Relaxed structures: amorphous Hf65Ti35 oxide

A learned potential made each cell by melting and quenching, and DFT then relaxed it at 0 K.

A cell of the glass, with its volume free (Hf22O68Ti12), relaxed in r2SCAN+rVV10:
102
Lattice="10.7125 0 0 0 10.7125 0 0 0 10.7125" pbc="T T T"
O 1.639 4.242 0.045
O 4.634 2.796 0.054
O 6.914 5.402 0.098
Hf 6.423 9.411 0.247
Ti 9.987 1.531 0.539
O 7.204 2.987 0.71
O 4.737 8.371 0.837
Hf 2.643 2.728 0.899
O 0.238 6.308 0.885
Hf 8.829 6.34 1.047
O 2.589 7.219 1.016
O 1.02 1.2 1.091
O 9.568 8.301 1.125
O 6.151 0.464 1.25
Hf 5.574 4.261 1.21
O 9.877 3.078 1.329
Ti 0.747 8.245 1.529
O 3.652 4.426 1.605
O 8.882 0.604 1.714
O 7.201 8.764 1.957
Ti 7.218 1.571 2.066
Hf 1.95 5.497 2.05
O 2.244 9.359 2.358
O 1.342 3.7 2.618
Hf 3.812 8.103 2.632
O 3.149 1.484 2.653
O 6.487 5.196 2.716
O 5.665 2.702 2.837
O 9.167 5.423 2.866
O 10.692 9.572 2.859
Hf 1.424 0.442 2.977
O 0.942 7.138 3.122
Hf 8.594 9.566 3.097
Hf 10.136 3.535 3.253
O 3.352 6.162 3.39
O 8.194 2.841 3.467
O 4.529 9.927 3.463
O 7.013 0.443 3.648
O 0.067 1.689 3.939
O 5.376 7.499 3.915
Hf 4.698 1.234 4.006
Ti 6.752 3.981 3.988
O 8.89 7.829 4.011
Ti 1.136 8.466 4.476
O 2.806 8.056 4.816
Ti 5.579 9.08 4.834
O 0.008 4.815 4.891
Hf 9.171 6.132 4.948
O 1.402 10.372 4.903
O 5.227 4.639 5.073
O 9.324 10.419 5.056
Hf 4.214 6.421 5.28
O 7.329 9.245 5.271
O 3.503 2.089 5.393
O 7.766 4.74 5.424
O 6.378 2.414 5.499
O 5.273 0.068 5.695
Hf 7.445 0.668 5.656
O 10.696 7.771 5.756
Hf 0.109 0.952 5.864
O 1.093 2.734 6.094
Ti 9.034 8.663 6.201
O 2.698 5.566 6.394
O 4.869 8.276 6.353
Ti 1.043 4.529 6.467
O 8.274 7.12 6.608
O 9.018 1.573 6.742
Hf 6.21 3.997 6.81
Ti 2.829 2.191 7.03
O 5.185 5.83 7.29
O 1.454 0.721 7.463
O 6.939 10.638 7.508
O 10.561 4.946 7.665
O 9.397 9.617 7.747
Hf 4.999 9.868 7.724
O 4.022 0.938 7.768
O 4.536 3.371 7.877
O 2.183 3.793 8.026
Ti 3.53 5.119 8.149
O 7.382 4.771 8.316
Hf 8.471 0.81 8.578
O 6.805 2.304 8.766
O 3.135 9.28 8.797
O 2.332 6.347 8.969
Hf 6.518 6.472 9.059
O 10.399 7.246 9.083
O 5.521 8.283 9.067
Ti 4.971 1.8 9.265
Hf 1.74 10.695 9.314
Hf 0.467 5.495 9.544
O 5.352 0.071 9.626
O 10.398 0.291 9.599
O 9.211 2.419 9.664
O 4.643 5.862 9.75
Hf 9.678 8.886 9.775
Ti 7.929 3.741 9.868
O 2.794 1.484 9.952
Hf 3.571 7.667 9.978
O 8.036 10.226 10.04
O 7.857 7.628 10.12
O 9.293 4.979 10.293
O 1.015 9.101 10.545

A cell of the glass, with its volume free (Hf22O68Ti12), relaxed in r2SCAN+rVV10:
102
Lattice="10.5514 0 0 0 10.5514 0 0 0 10.5514" pbc="T T T"
Ti 0.248 7.937 0.053
O 2.27 1.126 0.209
O 5.294 3.642 0.17
O 2.422 4.037 0.158
Hf 7.824 7.125 0.212
O 7.274 10.255 0.317
O 1.755 8.992 0.451
O 4.542 8.996 0.45
Hf 3.872 2.194 0.778
O 8.664 2.331 0.885
O 7.117 5.458 1.049
O 9.628 6.729 1.179
O 4.105 5.936 1.294
Hf 8.858 0.378 1.403
O 1.628 6.594 1.442
Hf 3.337 7.817 1.528
Hf 1.331 0.078 1.711
Ti 5.453 4.683 1.652
O 10.143 9.205 1.725
Hf 8.756 4.231 1.773
Ti 2.149 4.898 1.818
Hf 5.899 9.742 1.932
O 4.658 0.823 1.971
O 7.476 8.099 2.106
O 0.504 4.013 2.17
O 3.856 3.614 2.311
O 6.887 3.451 2.47
O 10.379 1.05 2.702
O 5.04 7.948 2.684
O 7.477 0.513 2.802
O 2.278 1.551 2.794
O 2.463 9.287 2.866
Hf 9.359 7.79 3.045
O 8.365 5.792 3.417
O 9.135 3.254 3.587
O 5.366 5.237 3.564
Hf 0.661 2.597 3.728
O 2.387 4.948 3.761
Hf 6.441 6.905 3.811
O 5.424 10.1 3.948
Hf 7.116 2.136 3.982
Hf 3.783 0.832 4.166
O 0.165 6.672 4.166
Ti 4.033 3.999 4.344
O 5.132 2.416 4.37
O 10.184 9.156 4.408
O 7.935 8.179 4.624
Hf 1.603 8.909 4.723
O 2.804 7.23 4.784
O 2.57 2.702 5.068
Ti 1.457 5.869 5.126
O 2.183 0.086 5.182
Hf 8.844 4.762 5.181
O 5.371 7.755 5.327
O 0.417 4.251 5.39
O 7.461 0.586 5.532
O 10.485 1.79 5.552
O 7.854 3.07 5.666
O 7.085 5.748 5.708
O 4.166 4.962 5.824
Hf 6.139 9.628 5.809
O 4.507 0.226 6.061
Ti 4.058 6.769 6.236
Hf 9.289 8.297 6.189
O 0.759 8.04 6.407
Hf 8.835 1.522 6.732
O 9.411 6.129 6.725
Hf 1.314 2.728 6.782
O 2.157 5.985 6.983
O 7.502 8.178 7.217
O 3.323 8.268 7.188
O 9.133 10.012 7.239
O 5.419 2.323 7.304
Ti 7.021 6.204 7.504
O 9.282 3.501 7.749
O 5.257 6.776 7.747
Ti 4.416 0.879 7.845
O 2.638 1.58 7.769
Ti 1.748 7.625 7.96
O 5.845 9.94 7.956
O 0.181 1.479 8.078
O 1.085 4.099 8.312
O 6.677 4.56 8.256
O 3.844 4.344 8.457
Ti 9.814 5.146 8.536
O 8.067 1.279 8.701
Ti 5.394 3.407 8.746
O 0.801 8.966 8.787
Hf 7.734 9.701 8.848
O 3.396 10.035 8.848
O 8.351 6.206 9
Hf 4.585 8.399 9.002
Hf 1.562 0.268 9.077
Ti 2.437 5.088 9.179
O 0.609 6.467 9.241
O 3.08 7.009 9.448
O 4.772 1.64 9.582
Hf 9.534 2.364 9.585
O 6.515 8.082 9.652
O 9.145 8.558 9.911
O 9.587 4.311 10.243
O 10.419 0.648 10.488

A cell of the glass, with its volume free (Hf22O68Ti12), relaxed in r2SCAN+rVV10:
102
Lattice="10.6545 0 0 0 10.6545 0 0 0 10.6545" pbc="T T T"
O 0.125 0.283 0.07
O 8.381 10.417 0.098
Hf 0.612 6.272 0.247
O 6.808 4.163 0.353
O 2.826 0.344 0.495
O 9.534 7.648 0.481
O 9.916 4.907 0.636
O 4.437 6.354 0.621
Ti 1.511 9.754 0.678
O 5.128 1.087 0.819
Hf 8.623 3.455 0.885
O 6.937 7.529 1.284
Hf 4.826 4.442 1.382
O 7.564 1.524 1.556
O 2.915 8.839 1.727
Hf 9.48 0.352 1.773
O 10.112 2.307 1.769
O 2.992 4.442 2.082
O 5.454 9.55 2.106
Ti 3.884 10.641 2.104
O 1.245 6.681 2.153
Hf 4.845 7.602 2.188
O 0.438 9.674 2.226
Hf 8.804 7.502 2.331
O 8.245 9.419 2.531
O 3.488 1.659 2.667
O 5.739 3.308 2.823
O 5.575 5.794 2.826
O 8.272 3.578 3.012
Ti 6.885 1.967 3.28
Hf 1.541 8.398 3.529
Ti 10.037 2.896 3.639
O 8.227 6.123 3.618
O 8.731 1.078 3.654
Hf 2.127 5.213 3.661
Ti 6.757 9.586 3.735
O 0.039 4.605 3.768
O 3.336 7.275 3.755
O 10.179 7.75 3.786
O 2.871 10.122 3.797
O 0.533 1.33 3.862
O 5.969 0.543 3.989
Hf 6.784 4.783 4.112
O 5.782 8.133 4.144
Hf 2.532 1.426 4.364
O 2.19 3.413 4.704
O 3.847 5.152 4.918
O 6.744 2.806 5.014
Hf 9.827 6.165 5.07
O 8.128 9.676 5.094
Hf 9.81 0.406 5.235
O 1.273 6.507 5.218
O 0.697 9.571 5.274
O 9.662 2.505 5.503
O 4.157 1.993 5.562
Hf 4.432 7.155 5.598
O 6.02 5.871 5.678
O 8.256 4.827 5.755
Ti 3.617 3.754 6.062
O 1.668 1.039 6.341
Ti 5.973 1.907 6.432
O 8.747 7.418 6.386
O 3.483 9.043 6.433
O 10.468 4.954 6.737
Ti 1.798 9.801 6.748
O 5.94 8.139 6.839
O 6.241 0.086 6.925
Ti 9.065 3.594 7.003
Hf 7.802 9.195 7.029
O 9.059 0.269 7.09
Hf 7.279 6.17 7.246
O 3.436 6.265 7.22
O 5.078 3.371 7.298
O 2.199 3.847 7.304
O 7.496 2.571 7.391
O 1.254 8.024 7.378
Hf 1.379 5.931 7.497
Ti 1.471 2.219 7.863
Hf 4.8 9.58 8.019
O 10.328 2.426 8.121
O 3.61 0.496 8.346
O 0.79 10.325 8.301
O 8.2 4.704 8.359
O 5.773 5.546 8.553
O 7.462 7.567 8.666
Ti 0.162 8.411 8.786
O 9.138 9.246 8.773
O 10.527 6.616 8.873
Hf 6.471 3.677 9.003
Hf 9.618 0.669 9.073
O 5.829 1.724 9.208
O 4.114 8.167 9.199
Hf 4.038 6.236 9.277
O 1.965 2.326 9.525
O 2.075 5.686 9.522
O 6.285 9.838 9.596
Hf 3.832 1.725 9.947
O 8.325 2.153 9.91
O 4.405 3.739 10.111
O 1.28 8.286 10.269
Hf 7.702 8.468 10.323
Ti 6.702 0.835 10.564
